Relaxed structures: amorphous Hf58Al24Sr18 oxide

A learned potential made each cell by melting and quenching, and DFT then relaxed it at 0 K.

A cell of the glass, with its volume free (Al8Hf21O61Sr7), relaxed in r2SCAN+rVV10:
97
Lattice="10.9823 0 0 0 10.9823 0 0 0 10.9823" pbc="T T T"
O 6.5 8.898 0.05
O 0.603 10.238 0.063
Al 1.9 6.779 0.315
Hf 3.99 1.861 0.377
O 3.138 0.058 0.612
Sr 9.137 2.591 0.73
O 1.081 5.171 0.681
O 3.59 6.347 0.809
O 6.004 6.687 1.083
O 9.318 9.185 1.145
Hf 7.765 7.766 1.166
Sr 5.687 4.332 1.258
Hf 2.013 9.556 1.439
O 0.828 7.787 1.471
O 2.695 2.634 1.662
Sr 5.572 10.194 1.806
O 5.373 1.743 1.933
O 8.082 0.762 2.027
O 8.99 6.275 2.184
O 7.618 3.51 2.3
Hf 1.499 4.075 2.433
O 3.582 8.517 2.413
Hf 4.564 6.641 2.632
O 10.634 3.54 2.696
O 7.323 8.787 2.809
O 3.742 4.879 2.934
Hf 8.82 10.183 3.043
O 1.667 10.505 3.129
Hf 10.681 6.853 3.17
Hf 6.93 1.873 3.365
O 6.372 5.919 3.466
Hf 8.032 4.986 3.586
O 1.369 5.866 3.604
Sr 3.256 1.367 3.811
O 10.379 8.648 3.885
O 10.271 0.186 3.999
Al 3.475 8.761 4.194
O 4.655 10.047 4.16
O 7.383 0.083 4.354
O 2.012 3.376 4.396
Al 0.522 9.95 4.473
O 3.971 7.092 4.597
O 9.587 5.769 4.678
O 5.413 1.749 4.761
Sr 10.545 2.407 4.84
O 7.555 3.31 4.819
Hf 3.085 5.053 4.921
O 2.006 8.97 5.077
O 4.95 4.566 5.41
Hf 5.837 10.677 5.67
Hf 5.948 3.106 6.25
O 0.561 10.439 6.333
Al 9.77 5.507 6.441
O 3.678 10.716 6.494
O 10.156 3.804 6.728
O 6.439 9.166 6.664
Al 2.174 9.747 6.679
O 9.165 0.918 6.878
O 2.819 5.321 6.881
O 0.079 6.548 6.917
Sr 5.723 6.783 6.876
O 3.725 2.626 7.176
O 5.914 1.09 7.3
O 8.31 5.942 7.333
O 7.588 3.194 7.592
Al 10.329 10.804 7.567
O 2.346 8.338 7.731
O 5.507 4.195 8.015
Hf 1.599 6.462 8.05
Hf 3.988 0.936 8.122
Hf 9.394 2.517 8.078
O 0.039 1.171 8.548
Hf 3.553 4.149 8.637
O 2.354 10.661 8.708
O 9.863 9.598 8.798
Sr 7.057 10.11 8.929
O 1.562 4.581 9.016
O 3.684 6.219 9.123
O 4.747 9 9.056
Al 3.039 9.104 9.167
Hf 6.496 2.751 9.285
Hf 8.168 5.653 9.282
O 6.43 6.635 9.257
O 8.179 1.664 9.607
O 2.828 2.069 9.561
O 9.81 4.269 9.565
O 5.297 1.045 9.819
O 0.783 7.175 9.858
Hf 1.217 0.937 10.076
O 4.665 3.532 10.333
Al 0.444 4.219 10.283
Hf 4.942 7.369 10.339
O 7.305 4.168 10.426
O 8.919 7.166 10.41
Hf 10.391 8.608 10.445
O 2.82 8.422 10.757
O 0.446 2.554 10.898

A cell of the glass, with its volume free (Al10Hf21O63Sr6), relaxed in r2SCAN+rVV10:
100
Lattice="11.0926 0 0 0 11.0926 0 0 0 11.0926" pbc="T T T"
O 10.485 9.398 0.081
Hf 4.299 4.754 0.232
O 10.37 4.063 0.347
Al 10.978 7.738 0.407
Hf 3.155 1.453 0.53
Hf 6.391 1.224 0.635
Al 2.586 8.968 0.621
O 7.461 8.427 0.769
O 5.302 3.143 0.987
O 4.125 8.23 0.993
O 2.171 10.733 1.047
Hf 8.029 6.507 1.247
O 1.426 7.788 1.165
Hf 9.41 2.727 1.397
O 5.843 5.801 1.425
O 7.561 10.822 1.368
O 9.951 6.888 1.538
O 3.116 5.491 1.59
O 4.738 0.535 1.72
O 10.793 1.338 1.772
O 8.183 4.636 2.071
O 7.406 2.202 2.314
Sr 0.785 5.52 2.268
O 2.59 2.211 2.356
Hf 4.235 7.053 2.582
Hf 6.195 4.026 2.651
Hf 1.177 0.499 2.787
Hf 7.154 9.297 2.79
O 0.544 9.822 3.096
O 10.209 3.63 3.223
O 7.854 7.303 3.16
Al 4.701 0.654 3.442
O 5.535 8.315 3.477
O 4.653 4.977 3.643
O 5.201 2.365 3.724
Al 8.854 4.629 3.725
Hf 3.235 3.52 3.842
O 2.919 7.9 3.862
O 6.241 10.963 3.944
O 8.689 9.589 3.976
Al 1.348 8.66 4.099
O 3.252 0.081 4.254
Hf 7.311 1.635 4.31
O 7.415 3.848 4.318
O 1.666 4.494 4.257
O 0.25 7.316 4.265
O 9.245 1.45 4.455
Hf 9.411 7.71 4.462
O 0.915 1.412 4.614
Al 10.649 2.542 4.562
O 9.227 5.771 4.93
Sr 4.482 9.101 5.485
O 3.391 2.604 5.633
O 1.268 9.755 5.561
Sr 9.989 10.718 5.825
O 10.402 3.443 6.027
O 6.839 2.249 6.097
Hf 2.644 0.764 6.184
Sr 0.7 5.501 6.258
O 9.368 8.356 6.348
O 4.776 0.361 6.579
Sr 7.894 4.616 6.683
Hf 5.097 2.722 6.845
O 5.341 4.689 7.115
Al 1.267 9.215 7.196
O 1.143 1.634 7.35
O 9.434 1.263 7.538
Al 10.652 2.513 7.469
O 0.854 7.586 7.47
O 2.817 10.007 7.509
O 3.904 7.38 7.691
O 9.578 5.959 7.85
O 2.689 4.59 7.896
Al 4.093 5.638 7.996
O 3.621 1.793 8.094
Hf 10.027 7.832 8.223
O 0.032 9.926 8.249
O 6.258 2.016 8.46
Hf 5.134 0.321 8.652
O 0.169 3.635 8.725
O 8.664 3.588 8.711
Al 3.449 8.791 8.679
Hf 2.078 2.94 8.855
Hf 8.214 1.704 9.049
O 5.022 9.455 9.03
O 8.451 8.725 9.228
Hf 9.773 4.98 9.697
O 4.678 5.708 9.671
Sr 6.274 7.553 9.804
O 7.025 0.086 9.896
O 10.756 6.851 9.991
O 2.255 9.185 9.961
Hf 0.484 10.721 10.034
O 9.722 0.454 10.084
O 1.668 1.24 10.143
O 4.677 1.032 10.446
O 8.099 5.867 10.446
O 2.977 3.359 10.659
Hf 8.51 9.969 10.779
O 8.031 2.315 11.018

A cell of the glass, with its volume free (Al8Hf22O63Sr7), relaxed in r2SCAN+rVV10:
100
Lattice="10.8868 0 0 0 10.8868 0 0 0 10.8868" pbc="T T T"
Hf 0.457 0.374 0.042
O 4.865 0.151 0.423
O 0.153 9.216 0.382
O 2.958 9.007 0.488
O 9.487 4.124 0.712
O 7.266 6.105 0.923
O 8.146 9.093 1.016
O 1.463 6.791 1.212
O 5.34 7.79 1.384
O 10.746 1.665 1.537
O 1.368 3.719 1.601
Sr 7.882 0.663 1.691
O 6.305 3.615 1.682
Hf 4.7 9.618 1.766
O 1.571 10.751 1.94
Hf 2.152 1.86 1.982
Al 10.506 3.381 2.046
O 3.971 2.555 2.198
Hf 7.947 4.581 2.22
Hf 7.117 7.815 2.235
Hf 1.604 8.714 2.198
Hf 1.766 5.356 2.778
O 3.861 5.483 2.755
O 6.425 9.804 2.78
O 9 3.003 2.964
O 3.464 9.007 3.221
Hf 4.989 3.839 3.339
O 10.708 4.853 3.262
O 8.053 6.291 3.348
O 0.011 8.832 3.41
O 1.921 7.155 3.77
O 1.634 1.761 3.893
O 8.373 0.789 4.03
Sr 10.784 0.246 4.149
O 6.956 3.999 4.075
Hf 4.08 7.135 4.145
O 6.061 7.542 4.055
O 2.003 4.281 4.601
Hf 8.299 2.554 4.948
O 4.639 2.703 4.873
Al 0.511 8.186 5.004
O 4.992 5.486 5.2
Hf 7.097 5.867 5.199
Sr 7.496 9.758 5.245
Hf 0.068 4.713 5.34
Hf 2.735 2.289 5.45
O 10.232 2.614 5.5
O 8.934 4.992 5.644
O 3.52 0.473 5.671
O 1.616 9.511 5.664
O 0.34 6.61 5.81
O 3.637 7.913 5.873
O 10.11 9.044 6.073
Al 3.482 9.693 6.16
O 7.673 1.312 6.479
O 7.29 7.397 6.502
O 5.39 9.738 6.672
O 6.65 4.242 6.82
Sr 5.355 1.357 6.95
O 1.462 1.536 7.006
O 2.776 5.715 7.08
Al 10.707 2.304 7.223
O 3.56 3.111 7.24
Hf 4.652 4.826 7.23
O 10.138 0.567 7.449
O 0.607 4.021 7.366
Sr 9.454 6.929 7.394
Hf 0.623 9.959 7.426
Al 3.202 7.405 7.585
O 2.848 9.218 7.856
O 4.884 6.829 7.977
Hf 6.198 8.457 8.017
O 9.192 2.908 8.13
Hf 8.364 0.94 8.394
Al 1.741 5.166 8.4
Al 7.095 3.853 8.514
O 7.744 9.906 8.465
Hf 2.314 2.173 8.828
O 10.665 8.612 8.756
O 3.992 1.063 8.879
O 6.934 2.17 9.149
O 5.493 4.465 9.105
O 2.321 6.938 9.149
O 1.462 10.748 9.216
O 8.299 4.925 9.281
O 0.218 5.613 9.292
O 7.598 7.602 9.349
O 2.582 4.052 9.494
O 5.006 8.915 9.531
O 0.312 2.246 9.551
Hf 10.115 3.921 9.667
Hf 3.527 10.208 9.791
Hf 8.968 9.064 10.12
O 9.318 0.251 10.25
Al 8.137 6.29 10.348
Hf 0.712 7.421 10.317
Sr 4.435 6.484 10.49
Sr 4.956 2.549 10.741
O 9.637 7.098 10.708
O 2.377 1.417 10.874

A cell of the glass, with its volume free (Al10Hf21O63Sr6), relaxed in r2SCAN+rVV10:
100
Lattice="10.9215 0 0 0 10.9215 0 0 0 10.9215" pbc="T T T"
Hf 1.475 8.155 0.593
O 8.473 7.011 0.709
O 7.781 10.154 0.776
Hf 6.904 5.782 1.012
O 10.527 8.945 1.075
Sr 3.151 0.048 1.275
Sr 10.056 5.149 1.367
O 3.393 8.338 1.438
O 10.581 2.795 1.582
O 2.364 5.211 1.568
O 5.917 7.591 1.622
O 2.067 2.153 1.68
O 4.827 1.767 1.85
Sr 9.022 1.003 1.861
Hf 3.842 3.493 2.044
O 5.447 4.762 2.122
O 0.644 6.979 2.222
O 7.958 5.076 2.559
O 5.011 10.22 2.893
Hf 4.71 8.289 3.049
O 1.262 9.977 3.06
Hf 10.824 8.599 3.197
Hf 0.779 2.617 3.264
O 7.404 2.433 3.396
Hf 1.887 5.833 3.378
Hf 5.65 1.143 3.652
O 2.574 3.794 3.724
O 0.229 4.564 3.817
O 3.66 6.616 3.775
O 8.937 8.691 3.828
Hf 6.66 4.369 3.859
O 10.057 1.637 4.072
O 4.936 3.126 4.073
O 1.035 7.555 4.614
O 6.337 6.368 4.724
O 1.65 1.695 4.941
O 9.028 5.818 4.906
O 7.07 0.454 5.005
O 4.243 0.883 5.059
O 4.574 8.63 5.104
Hf 8.438 1.901 5.261
Hf 8.237 7.523 5.253
Sr 2.436 10.172 5.266
Al 10.338 4.857 5.367
Hf 3.397 2.716 5.503
Hf 4.511 6.698 5.724
O 7.085 3.486 5.768
O 9.862 3.389 6.114
O 3.824 4.72 6.063
Al 0.838 7.333 6.37
O 9.979 7.974 6.389
O 0.508 5.58 6.62
Hf 0.35 1.926 6.704
O 2.635 6.877 6.672
O 9.429 0.93 6.828
Sr 5.756 10.334 6.76
O 1.828 3.376 6.853
O 7.352 8.407 6.854
Al 2.313 5.081 7.064
O 1.341 0.316 7.285
Al 7.013 4.069 7.416
O 3.87 1.766 7.509
O 7.859 5.579 7.575
O 5.339 6.811 7.55
O 0.963 8.323 7.886
O 3.494 9.863 7.871
Al 10.122 8.569 8.049
Al 2.76 0.501 8.267
O 7.973 2.958 8.406
O 5.501 4.252 8.409
Hf 7.209 7.246 8.427
O 7.234 0.222 8.558
Sr 9.917 4.731 8.636
O 10.795 2.319 8.685
Al 2.521 8.64 8.705
O 2.995 4.98 8.787
Hf 9.209 0.96 8.946
Al 4.581 5.912 8.865
O 9.202 7.412 9.07
O 9.598 9.868 9.073
Hf 4.08 2.942 9.181
O 3.682 7.48 9.462
O 2.574 1.497 9.764
O 6.788 8.751 9.836
O 5.64 2.097 10.042
Al 7.2 2.998 9.995
O 5.829 6.348 10.11
O 1.956 9.492 10.173
Hf 6.542 0.124 10.351
O 0.671 4.158 10.403
O 1.302 6.639 10.38
Al 2.155 5.081 10.642
O 4.758 10.192 10.625
O 10.442 0.763 10.687
O 8.033 1.612 10.652
O 7.788 4.441 10.731
Hf 0.797 2.198 10.784
Hf 4.996 8.24 10.808
Hf 8.88 8.753 10.818
O 3.574 3.886 10.905

A cell of the glass, with its volume free (Al8Hf22O63Sr7), relaxed in r2SCAN+rVV10:
100
Lattice="10.8442 0 0 0 10.8442 0 0 0 10.8442" pbc="T T T"
O 10.544 2.497 0.157
O 10.354 5.077 0.423
O 8.072 2.01 0.577
O 7.091 4.974 0.553
O 7.98 10.298 0.575
O 5.741 7.119 0.672
Hf 1.151 9.043 0.749
O 4.729 9.958 0.68
Al 3.873 2.628 0.936
O 2.182 3.563 0.925
Hf 9.586 0.824 1.196
O 2.244 7.374 1.164
Hf 6.603 8.929 1.304
Hf 2.837 5.49 1.634
Al 5.791 5.551 1.669
O 4.931 3.894 1.9
Hf 0.224 3.668 1.952
Sr 9.575 6.876 1.996
O 2.355 10.162 2.002
O 9.034 3.773 2.182
O 3.965 1.44 2.3
Al 4.124 10.479 2.3
O 0.527 1.662 2.395
Sr 6.67 1.46 2.53
O 10.762 8.937 2.488
O 0.979 5.438 2.727
O 4.353 6.108 2.77
O 7.512 8.04 2.795
O 5.791 10.029 2.89
O 8.999 0.358 3.039
O 6.825 5.511 3.183
Hf 2.059 0.97 3.54
O 2.892 3.973 3.48
Sr 2.077 8.332 3.824
Hf 4.839 4.315 3.959
Hf 8.446 4.339 4.047
O 6.614 3.208 4.084
O 3.695 10.448 4.13
O 10.459 3.801 4.271
Hf 9.949 9.856 4.256
O 8.963 6.221 4.469
O 0.996 10.509 4.503
Hf 6.92 7.129 4.561
Hf 1.452 4.528 4.702
Al 5.369 10.033 4.698
O 5.171 8.158 4.808
O 6.51 0.67 4.957
O 1.727 2.291 5.045
O 2.522 6.287 5.168
O 8.273 8.802 5.266
O 5.47 5.642 5.364
O 0.081 8.23 5.362
O 4.404 2.95 5.657
O 9.67 0.07 6.022
Hf 6.415 2.489 6
O 8.07 3.823 6.013
Hf 4.072 6.854 6.199
Hf 9.502 7.254 6.363
O 5.768 9.852 6.509
O 7.512 6.707 6.598
Hf 7.761 10.426 6.586
O 1.589 4.172 6.654
O 3.21 0.394 6.848
Hf 2.739 2.287 6.775
Sr 10.005 2.517 6.884
O 7.59 1.446 7.217
O 3.509 8.5 7.252
Sr 1.095 9.773 7.304
O 9.838 5.537 7.359
Al 4.335 10.048 7.434
O 6.076 3.586 7.763
Hf 7.715 4.981 7.789
O 3.786 5.642 7.789
O 1.102 1.591 8.107
Al 2.099 5.035 8.106
O 9.914 8.145 8.185
O 1.532 6.677 8.541
O 7.998 10.023 8.522
O 3.064 3.353 8.591
O 8.552 3.349 8.889
O 6.124 5.914 8.956
O 4.787 10.575 9.006
O 0.814 4.342 9.191
Hf 4.807 4.296 9.207
Hf 10.62 6.165 9.342
Sr 6.793 1.216 9.488
O 8.556 5.802 9.53
Sr 3.696 7.533 9.683
Hf 1.422 2.525 9.841
Hf 9.148 9.157 9.88
O 2.294 9.55 9.97
Al 3.625 10.665 10.287
Al 7.056 6.436 10.353
O 5.099 2.756 10.45
O 2.903 1.378 10.672
O 3.813 5.342 10.685
O 10.608 7.78 10.67
O 10.546 10.432 10.733
Hf 8.73 3.871 10.799
O 7.916 7.903 10.794

A cell of the glass, with its volume free (Al8Hf21O61Sr7), relaxed in r2SCAN+rVV10:
97
Lattice="10.7677 0 0 0 10.7677 0 0 0 10.7677" pbc="T T T"
O 6.238 2.491 0.388
Sr 0.389 8.772 0.403
O 6.591 5.015 0.541
O 0.228 2.537 0.595
Hf 8.221 6.288 0.578
O 3.536 10.661 0.579
O 9.515 10.61 0.676
O 9.661 4.749 0.944
Hf 2.057 1.542 1.071
Hf 5.409 0.797 1.583
O 9.658 7.303 1.591
O 7.144 10.288 1.589
Al 6.66 3.546 1.737
Hf 4.976 6.183 1.697
O 4.761 8.194 1.682
O 3.824 2.136 1.784
O 1.913 7.815 1.891
O 7.125 6.646 2.426
Hf 3.215 9.33 2.366
O 1.606 10.688 2.36
Hf 10.211 3.573 2.458
O 3.332 5.595 2.749
Hf 8.906 10.529 2.67
O 9.27 1.716 2.751
O 8.104 3.915 2.822
O 5.589 4.49 2.807
O 6.401 2.048 2.858
O 1.24 2.45 2.872
O 4.643 10.533 3.17
Al 9.583 7.236 3.333
O 0.425 5.165 3.465
Sr 6.36 8.757 3.49
Hf 1.996 6.768 3.581
Sr 3.604 3.382 3.682
O 8.886 8.786 3.654
Al 1.093 0.899 3.764
Hf 7.074 5.329 4.008
O 3.084 8.389 4.161
O 7.648 0.151 4.303
Hf 7.899 2.186 4.283
O 10.537 10.68 4.326
O 0.23 7.628 4.396
O 8.909 6.056 4.515
O 5.633 6.516 4.694
O 9.753 3.241 4.788
O 2.287 1.174 4.99
O 6.736 3.679 5.243
Al 10.449 9.15 5.238
Hf 10.548 5.19 5.489
O 2.057 5.787 5.621
Sr 3.778 10.098 5.839
O 5.977 8.991 5.888
O 3.642 3.256 6.248
O 5.718 1.067 6.269
O 8.252 1.576 6.338
Al 2.242 2.187 6.387
O 9.06 9.141 6.37
Hf 7.308 10.425 6.421
O 0.946 3.367 6.456
Hf 5.519 7.076 6.547
O 1.119 9.198 6.469
Hf 5.729 2.988 6.836
Al 3.148 4.91 6.803
Hf 9.896 2.527 6.912
O 9.173 4.462 6.894
O 10.483 6.739 6.996
O 4.897 5.094 7.201
O 3.708 7.621 7.167
Hf 1.702 7.257 7.373
O 7.193 6.768 7.505
O 2.469 1.132 7.716
Hf 8.841 7.787 7.941
O 10.566 0.874 7.976
O 2.239 5.418 8.22
O 7.236 9.547 8.249
Hf 1.311 10.222 8.247
O 7.049 3.478 8.488
Al 8.526 4.488 8.525
O 3.352 9.877 8.544
O 5.099 2.093 8.609
O 9.77 3.18 8.946
O 1.351 8.254 9.01
Hf 3.767 0.834 9.426
O 8.968 5.978 9.362
O 9.475 8.991 9.396
O 8.164 1.059 9.557
Al 6.631 1.88 9.568
Sr 4.672 4.276 9.728
Sr 4.66 8.329 9.881
Hf 10.113 1.329 9.996
Sr 0.727 4.642 10.023
O 2.79 2.488 10.144
O 5.766 0.2 10.172
O 1.15 0.259 10.167
Hf 7.767 9.83 10.283
O 7.188 7.913 10.565
O 4.072 6.188 10.761
